Relaxed structures: amorphous Hf50Y50 oxynitride with 5% N

A learned potential made each cell by melting and quenching, and DFT then relaxed it at 0 K.

A cell of the glass, with its volume free (Hf19N3O62Y19), relaxed in r2SCAN+rVV10:
103
Lattice="11.1871 0 0 0 11.1871 0 0 0 11.1871" pbc="T T T"
Hf 6.066 7.966 0.308
Hf 9.689 8.028 0.543
O 10.38 9.842 0.512
Hf 1.445 3.055 0.591
O 8.755 5.533 0.572
O 6.57 3.437 0.789
Hf 4.201 10.509 0.756
O 3.391 3.083 0.984
Hf 7.026 1.454 1.088
O 6.17 6.067 1.196
O 0.779 1.179 1.295
O 2.285 9.956 1.254
Hf 9.918 4.061 1.439
O 2.394 6.736 1.548
O 7.771 8.083 1.49
Y 9.787 0.329 1.943
O 5.227 9.02 1.915
O 8.889 2.421 1.988
N 0.632 4.175 2.024
O 7.673 11.026 2.203
Y 4.97 3.974 2.401
O 9.983 7.337 2.402
Hf 7.922 6.164 2.547
O 4.009 0.292 2.678
Hf 1.794 0.042 2.831
O 6.349 2.145 2.937
Y 3.352 8.055 3.059
O 9.139 4.706 3.216
O 11.111 10.519 3.2
Y 6.959 9.27 3.307
O 3.97 5.686 3.467
O 6.672 4.749 3.63
Y 1.809 5.16 3.596
Hf 8.009 3.07 3.982
Y 11.04 8.52 4.053
O 2.18 9.669 4.062
Hf 5.162 1.079 4.194
O 7.395 7.192 4.201
O 1.611 1.224 4.422
O 9.367 1.529 4.382
O 4.191 2.821 4.388
O 1.611 7.123 4.549
O 4.98 8.286 4.534
O 8.88 9.374 4.758
O 6.376 10.633 4.942
Y 5.401 6.068 5.106
O 10.021 6.783 5.135
O 0.579 4.286 5.237
O 6.797 2.033 5.425
Y 0.033 2.158 5.495
Y 8.374 0.208 5.801
O 8.8 3.837 5.8
O 4.122 0.296 5.87
Hf 8.443 7.742 5.882
Y 1.935 10.763 6.001
Hf 5.026 9.485 6.175
Hf 10.295 5.182 6.268
O 0.413 8.904 6.326
O 3.492 6.189 6.389
O 10.731 0.187 6.516
Y 3.991 2.578 6.603
Hf 1.878 7.327 6.589
O 5.557 4.496 6.74
O 6.489 7.681 6.728
N 3.168 8.995 6.8
O 1.785 1.961 7.058
Y 7.18 3.226 7.319
O 8.824 6.345 7.442
O 8.709 9.254 7.492
O 0.481 6.076 7.605
O 8.125 1.207 7.828
O 10.618 3.624 7.878
Hf 10.646 9.937 7.891
O 5.694 9.687 8.11
O 3.219 3.858 8.188
O 5.376 1.843 8.273
Y 4.451 5.657 8.336
Hf 1.372 3.336 8.503
Hf 7.334 8.136 8.666
O 1.143 9.476 8.931
Y 3.379 9.24 8.999
O 2.888 7.047 9.22
Y 6.661 0.199 9.268
O 10.57 0.207 9.256
O 8.12 4.107 9.296
Y 9.529 2.069 9.355
Y 9.945 5.644 9.359
O 6.186 6.743 9.683
O 1.687 2 9.924
O 5.155 4.279 9.896
O 8.875 7.518 9.86
Y 4.151 2.278 10.106
O 3.217 11.096 10.188
O 1.677 4.606 10.29
O 7.029 9.301 10.28
Y 1.024 10.941 10.646
O 8.249 1.074 10.749
Hf 6.837 4.878 10.689
O 10.571 3.41 10.802
O 0.001 6.919 10.814
Hf 1.892 6.466 10.877
O 4.338 8.723 10.864
N 5.493 0.758 11.176

A cell of the glass, with its volume free (Hf18N3O60Y19), relaxed in r2SCAN+rVV10:
100
Lattice="11.0049 0 0 0 11.0049 0 0 0 11.0049" pbc="T T T"
O 9.015 1.812 0.23
Y 6.33 6.131 0.216
O 0.327 0.61 0.278
Hf 2.12 4.334 0.442
O 4.072 5.63 0.355
N 8.22 10.139 0.449
O 6.618 2.581 0.452
O 1.465 6.309 0.489
Y 4.537 1.827 0.705
O 8.187 4.979 0.847
O 5.713 10.953 0.824
Hf 7.534 0.89 1.422
O 10.199 7.621 1.549
O 6.645 8.046 1.5
Y 2.925 9.789 1.486
Y 10.682 2.302 1.661
N 3.484 3.465 1.951
O 0.941 4.24 2.211
O 6.014 5.753 2.445
Hf 4.125 5.296 2.547
Y 8.639 8.912 2.452
O 3.607 0.746 2.575
Y 0.746 6.457 2.665
O 9.058 0.412 2.788
O 2.999 6.882 2.902
O 6.464 1.376 3.079
Y 8.098 5.032 3.128
O 1.437 9.369 3.063
O 0.944 1.56 3.237
O 9.305 3.09 3.203
O 4.221 9.221 3.436
Hf 2.746 2.355 3.472
Y 5.88 7.636 3.822
O 10.173 5.547 3.898
O 6.985 9.569 3.988
Y 5.18 0.056 4.133
O 7.954 7.043 4.067
O 9.721 9.05 4.37
Y 0.144 10.795 4.411
Y 8.057 1.888 4.527
O 6.887 3.779 4.498
O 4.281 4.944 4.525
Hf 2.589 8.496 4.512
Y 10.9 3.677 4.726
O 1.257 7.007 4.879
O 2.029 3.623 4.968
O 3.973 1.801 5.152
Y 10.015 7.01 5.474
Hf 5.3 3.697 5.749
O 4.111 7.565 5.674
Hf 8.188 9.65 5.661
O 9.212 0.394 5.792
O 1.668 9.753 5.783
O 0.648 1.555 5.861
Y 2.657 5.558 6.026
O 9.162 3.284 6.079
O 6.477 10.995 6.107
Hf 2.417 2.183 6.711
O 0.5 5.172 6.714
O 7.257 8.325 6.817
O 6.082 5.179 6.856
O 9.921 8.773 6.943
O 6.678 2.566 7.005
N 3.634 3.771 7.091
O 8.884 5.987 7.09
Y 10.072 1.74 7.419
Hf 7.874 4.338 7.368
Y 5.261 7.906 7.584
Y 0.942 9.345 7.874
Hf 6.588 0.772 7.972
O 2.688 0.69 8.14
O 1.007 2.846 8.176
O 3.232 8.899 8.346
Y 8.7 7.667 8.452
O 0.151 0.312 8.747
O 8.423 0.694 8.737
Hf 0.319 4.901 8.652
O 9.326 3.596 8.774
O 4.379 6.436 8.816
O 1.143 7.256 8.76
O 5.875 9.924 8.799
Y 4.448 4.241 9.007
O 5.113 1.346 9.165
Hf 3.967 10.531 9.296
O 6.802 4.503 9.378
O 2.198 5.095 9.422
O 10.016 6.132 9.704
O 6.92 7.634 9.741
O 10.062 9.034 9.666
Hf 1.513 1.557 9.84
Hf 2.88 7.221 9.949
O 3.137 2.883 10.312
Hf 9.693 10.964 10.26
Hf 8.148 3.555 10.534
O 0.555 3.229 10.732
Hf -0.001 7.602 10.735
O 2.966 0.343 10.831
O 1.678 8.773 10.845
O 4.293 8.802 10.793
Hf 6.416 9.263 10.931

A cell of the glass, with its volume free (Hf19N4O59Y18), relaxed in r2SCAN+rVV10:
100
Lattice="11.1389 0 0 0 11.1389 0 0 0 11.1389" pbc="T T T"
O 5.24 8.45 0.021
O 2.947 2.038 0.099
O 7.866 2.601 0.327
O 7.585 10.97 0.316
Y 4.138 3.841 0.561
Y 1.275 6.412 0.654
O 10.234 0.333 0.784
O 0.074 8.559 0.825
Hf 6.406 1.474 0.975
O 10.229 6.022 0.972
O 2.252 10.093 1.052
Y 9.733 2.554 1.442
O 8.449 8.555 1.371
O 0.762 2.598 1.474
Y 6.875 7.023 1.635
Hf 4.035 9.279 1.607
O 5.297 5.438 1.743
O 5.15 10.957 1.726
O 2.811 7.604 1.789
Hf 8.925 10.402 2.017
N 2.591 4.863 2.086
N 5.412 2.591 2.374
O 8.179 1.248 2.499
Y 1.062 8.944 2.799
O 5.209 8.012 2.885
Hf 9.82 5.706 2.965
Hf 3.774 6.25 3.014
Hf 1.461 3.55 3.071
N 7.796 5.686 3.131
O 0.504 6.745 3.117
O 10.369 3.785 3.22
Hf 6.299 4.237 3.267
O 10.441 10.125 3.294
Y 4.14 0.915 3.418
O 3.175 9.912 3.609
O 7.823 10.216 3.747
O 2.639 2.287 4.059
Hf 7.565 1.197 4.394
O 4.943 5.117 4.369
Y 6.149 9.081 4.633
O 7.512 3.238 4.657
O 2.938 6.857 4.823
O 5.716 0.499 4.96
O 1.174 4.37 4.999
O 9.996 5.9 4.996
O 0.837 8.597 5.049
Hf 0.85 6.43 5.197
O 9.226 1.068 5.389
Y 9.746 9.956 5.43
Y 10.261 3.182 5.586
Hf 2.633 9.515 5.677
O 6.704 7.284 5.849
Y 7.882 5.322 5.993
O 4.551 9.218 6.135
Y 2.622 2.742 6.328
Y 4.603 6.16 6.323
O 7.511 9.852 6.31
O 2.605 0.233 6.356
O 0.572 2.073 6.614
O 5.957 4.511 6.936
O 9.627 8.082 6.881
O 9.406 4.287 7.144
O 3.128 4.672 7.166
O 11.037 10.191 7.154
Y 5.69 10.942 7.234
O 0.912 6.409 7.25
O 2.096 8.725 7.438
Hf 7.718 8.204 7.506
O 4.727 1.787 7.792
Hf 1.014 0.502 7.873
O 7.577 6.242 8.116
Hf 0.138 8.222 8.096
O 4.056 6.784 8.437
O 5.895 8.665 8.406
Hf 5.813 3.332 8.529
O 2.242 2.204 8.564
Hf 2.317 5.808 8.62
O 7.336 0.033 8.733
O 7.691 3.018 8.777
Y 3.475 8.871 9.097
Y 9.042 4.845 9.27
O 10.365 6.662 9.367
O 4.83 10.643 9.419
O 10.972 0.921 9.483
N 2.127 10.748 9.466
Hf 3.619 1.125 9.619
Y 6.029 6.642 9.63
O 8.055 8.526 9.615
O 10.565 9.251 9.698
Y 8.776 1.374 9.762
O 1.824 7.48 9.788
O 5.122 4.669 9.871
Hf 6.625 9.859 10.078
O 2.036 4.774 10.318
Y 1.03 2.781 10.398
O 10.095 3.311 10.442
O 5.393 2.057 10.464
O 7.812 6.275 10.917
Hf 9.555 7.709 10.889
Hf 0.604 10.393 10.878

A cell of the glass, with its volume free (Hf19N3O62Y19), relaxed in r2SCAN+rVV10:
103
Lattice="11.1285 0 0 0 11.1285 0 0 0 11.1285" pbc="T T T"
Hf 1.488 6.041 0.081
Y 2.274 10.047 0.104
O 9.143 1.857 0.251
Y 4.29 2.07 0.282
Hf 10.538 3.378 0.26
Y 10.409 8.124 0.315
O 4.314 8.88 0.257
O 8.309 7.533 0.38
O 10.568 5.611 0.837
O 9.304 10.064 0.82
O 1.525 7.95 0.903
O 6.599 2.284 0.991
Hf 4.971 6.326 0.999
Hf 7.951 0.441 1.08
O 3.75 0.119 1.348
O 4.765 4.213 1.375
O 6.931 5.463 1.397
O 6.005 7.951 1.811
O 0.908 10.931 1.872
O 11.062 2.884 2.144
O 1.756 5.361 2.062
N 6.392 10.814 2.086
O 2.894 2.417 2.186
Hf 4.778 9.59 2.225
Hf 6.71 3.689 2.43
O 8.715 3.884 2.42
O 10.443 7.914 2.532
Y 7.977 7.249 2.651
Hf 3.258 4.261 2.845
Hf 2.395 0.5 2.927
O 4.033 6.346 2.862
Y 10.253 10.045 2.929
O 8.791 0.567 2.983
Y 10.718 5.235 3.026
Y 1.949 7.622 3.103
N 3.013 9.632 3.378
Hf 9.626 2.394 3.479
Hf 6.673 0.356 4.044
O 5.371 4.22 3.951
O 8.462 8.907 4.089
O 7.489 2.396 4.164
O 9.129 6.178 4.169
O 4.9 1.316 4.299
O 5.577 9.636 4.269
O 6.542 6.903 4.359
O 0.617 6.565 4.528
O 1.546 0.831 4.727
O 10.567 3.661 4.69
N 2.908 4.136 4.885
Hf 4.849 6.141 4.948
O 11.035 9.398 4.886
O 3.181 7.267 5.095
Hf 10.031 7.607 5.214
O 10.024 1.231 5.378
Hf 4.68 2.916 5.481
Hf 6.985 8.696 5.504
Y 3.714 9.35 5.538
Y 1.198 2.812 5.703
O 7.23 10.747 5.937
Hf 0.157 10.944 6.152
Y 1.794 6.011 6.305
Y 8.409 2.516 6.405
O 5.429 7.675 6.495
O 8.39 7.665 6.47
O 5.162 4.881 6.642
O 6.188 2.44 6.829
O 1.866 9.856 6.781
O 11.057 7.154 7.034
O 8.781 4.481 7.141
O 4.464 10.886 7.051
O 3.485 2.532 7.201
Y 7.255 5.967 7.323
O 1.144 1.214 7.447
O 0.896 4.248 7.385
O 10.508 10.032 7.749
O 2.498 7.25 7.923
Hf 2.838 0.125 8.045
Y 6.456 0.088 8.07
O 8.535 1.417 8.28
Hf 4.996 3.47 8.394
Hf 0.878 8.567 8.365
Y 10.384 5.391 8.496
O 5.923 9.268 8.899
Y 1.762 2.866 8.997
O 8.556 6.618 8.957
O 2.689 9.502 9.13
O 6.581 4.504 9.212
Y 4.219 7.849 9.151
O 5.611 1.819 9.391
Y 10.016 0.203 9.672
O 0.367 7.041 9.72
O 3.662 3.613 9.827
O 2.857 0.936 9.894
Y 7.636 2.559 9.923
O 0.145 1.932 10.128
O 0.293 9.668 10.114
O 9.068 4.245 10.205
O 0.811 4.41 10.189
O 5.977 6.842 10.328
O 7.538 11.072 10.253
Hf 7.759 5.824 10.555
O 3.423 6.289 10.809
Y 6.694 8.998 10.879

A cell of the glass, with its volume free (Hf19N3O62Y19), relaxed in r2SCAN+rVV10:
103
Lattice="11.1897 0 0 0 11.1897 0 0 0 11.1897" pbc="T T T"
O 0.889 10.315 0.117
O 7.522 1.127 0.226
Hf 2.37 4.734 0.169
Y 2.915 0.274 0.308
Y 9.146 7.859 0.334
O 2.033 2.356 0.428
O 6.367 3.48 0.553
O 3.778 9.447 0.605
O 0.074 7.497 0.735
Hf 5.481 8.575 1.173
O 9.057 9.96 1.338
Y 8.402 2.683 1.41
O 2.605 6.543 1.453
O 4.423 1.265 1.716
O 10.534 1.957 1.726
O 0.819 4.488 1.695
O 3.588 4.102 1.978
O 7.562 7.758 2.013
O 6.249 10.259 2.13
Hf 5.338 3.119 2.175
Y 10.768 11.071 2.298
Hf 0.798 6.605 2.374
O 1.799 0.135 2.519
Y 2.281 2.322 2.582
O 10.122 5.937 2.94
O 6.755 1.86 3.014
O 6.056 4.813 3.028
O 4.927 7.762 2.975
Hf 7.795 9.466 3.167
Hf 5.241 0.339 3.43
Hf 10.734 3.981 3.374
Y 4.094 5.809 3.428
O 0.939 8.403 3.424
Y 7.924 5.958 3.458
N 8.826 3.49 3.665
O 3.962 10.044 3.783
O 8.802 11.151 3.775
O 3.94 1.917 4.017
O 1.901 5.837 4.049
Hf 2.017 10.031 4.17
O 0.995 2.774 4.289
O 8.595 8.213 4.621
O 0.147 10.831 4.598
O 6.347 9.753 4.745
Hf 7.915 1.851 4.782
Hf 4.728 8.478 5.107
O 5.922 1.1 5.33
O 10.922 4.822 5.279
O 5.07 6.575 5.402
O 4.146 4.026 5.512
Y 0.859 7.273 5.531
O 8.049 5.655 5.575
O 2.563 0.213 5.744
Y 1.991 4.344 5.743
Y 9.618 10.01 5.731
N 2.625 8.701 5.767
O 9.862 2.171 5.944
Y 0.686 1.315 5.992
Hf 4.147 1.974 6.103
O 8.243 0.397 6.322
O 7.471 3.169 6.269
Hf 9.337 4.16 6.318
O 10.455 8.194 6.615
Hf 8.664 7.24 6.717
Y 5.858 4.833 6.862
Y 6.369 10.679 6.949
O 2.247 2.546 7.034
O 1.784 6.006 6.974
Hf 3.118 10.091 7.324
N 4.802 8.925 7.353
O 7.785 8.941 7.372
O 4.422 0.424 7.457
O 10.7 11.179 7.458
O 9.734 5.668 7.686
Hf 9.152 1.298 7.91
O 4.711 2.967 7.895
O 7.391 6.339 8.026
Y 3.097 7.045 8.168
O 9.612 3.199 8.266
O 4.917 6.03 8.474
O 7.441 0.505 8.826
Y 6.306 7.955 8.904
O 1.962 9.261 8.856
Hf 2.933 2.576 9.087
O 6.991 3.951 9.093
O 1.478 0.993 9.288
Hf 8.718 4.878 9.338
Hf 0.249 10.492 9.411
O 1.408 3.88 9.709
O 9.935 0.79 9.849
Y 6.076 2.041 9.867
O 9.783 9.355 9.898
O 4.129 1.203 9.991
O 2.363 6.388 10.078
O 3.962 3.937 10.385
Y 5.712 5.246 10.43
O 8 6.269 10.598
Hf 8.308 10.715 10.623
Y 0.005 2.527 10.686
O 6.982 9.224 10.699
O 5.23 7.254 10.913
O 9.405 3.828 10.961
Y 2.054 8.207 11.174

A cell of the glass, with its volume free (Hf19N3O62Y19), relaxed in r2SCAN+rVV10:
103
Lattice="11.1527 0 0 0 11.1527 0 0 0 11.1527" pbc="T T T"
O 10.111 9.76 0.045
Hf 6.852 4.324 0.207
O 3.414 4.699 0.166
O 8.051 6.121 0.161
O 2.473 0.241 0.251
O 10.887 5.89 0.421
Y 4.398 10.157 0.548
O 0.681 3.155 0.745
O 8.903 3.359 0.912
O 5.676 5.594 1.3
Y 1.049 7.445 1.529
O 10.271 1.156 1.632
O 3.273 7.027 1.658
N 5.558 8.5 1.67
Hf 7.192 7.144 1.795
O 7.961 0.187 1.905
O 0.724 9.873 1.863
Hf 9.657 10.212 1.934
Y 1.49 1.413 2.004
O 6.653 2.955 2.007
O 5.119 0.278 2.179
Y 10.525 4.56 2.174
Y 3.442 4.759 2.322
O 3.275 2.565 2.387
N 8.425 8.681 2.422
Hf 8.327 2.051 2.483
O 1.298 5.548 2.76
O 8.618 5.85 2.847
Hf 5.016 2.042 3.169
Y 6.629 10.066 3.203
Hf 4.448 7.743 3.351
O 0.498 2.798 3.576
O 6.254 6.825 3.649
O 0.104 7.836 3.593
O 5.101 4.081 3.695
O 2.08 0.208 3.872
O 9.062 3.331 3.939
O 2.471 8.367 4.042
Hf 0.896 9.731 4.009
O 10.155 10.57 3.974
Y 9.177 7.549 4.235
O 7.049 1.225 4.333
Y 7.142 4.844 4.252
O 3.521 6.071 4.354
O 4.926 9.367 4.374
Hf 1.518 6.499 4.649
O 10.671 5.736 4.941
N 4.228 1.888 5.097
Y 1.956 1.947 5.219
Hf 10.729 3.694 5.171
O 7.762 9.436 5.304
O 1.735 4.196 5.481
Y 8.806 0.184 5.591
Y 4.053 4.376 5.67
Y 3.578 10.31 5.747
O 7.859 6.363 5.86
O 1.173 9.88 6.006
O 6.364 3.803 6.093
O 10.93 1.966 6.213
Hf 5.86 1.767 6.319
O 9.83 8.115 6.383
O 1.242 6.902 6.609
O 9.803 4.345 6.945
Hf 7.852 8.205 6.927
O 5.289 11.005 7.047
O 2.308 0.895 7.12
Hf 10.454 6.332 7.054
O 7.701 1.555 7.254
O 3.676 8.811 7.301
O 9.86 0.032 7.456
O 4.584 5.04 7.591
O 6.087 7.567 7.618
Hf 0.707 10.864 7.642
Y 6.778 5.401 7.762
Y 9.585 2.447 7.993
O 4.962 2.376 8.111
O 8.738 6.708 8.404
Hf 5.279 9.297 8.379
O 7.416 9.634 8.386
Y 2.052 7.871 8.527
O 0.044 9.299 8.837
O 0.097 6.132 8.92
O 2.229 10.281 9.004
Y 3.219 1.082 9.126
O 2.509 3.147 9.233
Hf 4.252 4.143 9.326
Y 9.234 10.269 9.321
Y 6.589 1.456 9.361
O 7.919 4.171 9.425
O 3.017 6.134 9.482
O 0.171 0.821 9.69
O 10.466 3.692 9.682
O 5.141 11.054 9.83
O 8.697 1.252 9.944
O 5.711 5.546 9.943
Hf 9.453 5.565 9.952
O 4.536 8.454 10.069
Y 1.344 4.685 10.26
O 5.585 2.973 10.549
Hf 0.985 10.11 10.699
O 1.775 8.318 10.842
Hf 10.31 2.122 10.982
Hf 4.334 6.673 11.037
